Relaxed crystal structures

SmRhP (I41md), relaxed in r2SCAN:
{"group": "I4_1md", "cell": {"a": 4.028, "c": 14.203}, "sites": [["Sm", "4a", 0, 0, 0], ["Rh", "4a", 0, 0, 0.4128], ["P", "4a", 0, 0, 0.5789]]}

ScRhP (P-62m), relaxed in r2SCAN:
{"group": "P-62m", "cell": {"a": 6.408, "c": 3.812}, "sites": [["Sc", "3g", 0.5813, 0, 0.5], ["Rh", "3f", 0.2486, 0, 0], ["P", "2c", "1/3", "2/3", 0], ["P", "1b", 0, 0, 0.5]]}

MoAsP (Cmc21), relaxed in r2SCAN:
{"group": "Cmc2_1", "cell": {"a": 3.207, "b": 11.51, "c": 5.151}, "sites": [["Mo", "4a", 0, 0.0884, 0], ["As", "4a", 0, 0.2991, 0.8082], ["P", "4a", 0, 0.435, 0.1332]]}

NbAsP (C2/m), relaxed in r2SCAN:
{"group": "C2/m", "cell": {"a": 9.087, "b": 3.346, "c": 7.735, "beta": 118.34}, "sites": [["Nb", "4i", 0.1545, 0, 0.1893], ["P", "4i", 0.4045, 0, 0.0988], ["As", "4i", 0.1418, 0, 0.5287]]}

TcSiP (Cmc21), relaxed in r2SCAN:
{"group": "Cmc2_1", "cell": {"a": 3.003, "b": 11.182, "c": 5.111}, "sites": [["Tc", "4a", 0, 0.0883, 0], ["Si", "4a", 0, 0.2949, 0.8055], ["P", "4a", 0, 0.4287, 0.1342]]}

ZrNbP (P-62m), relaxed in r2SCAN:
{"group": "P-62m", "cell": {"a": 7.057, "c": 3.557}, "sites": [["Zr", "3g", 0.5927, 0, 0.5], ["Nb", "3f", 0.2529, 0, 0], ["P", "2c", "1/3", "2/3", 0], ["P", "1b", 0, 0, 0.5]]}
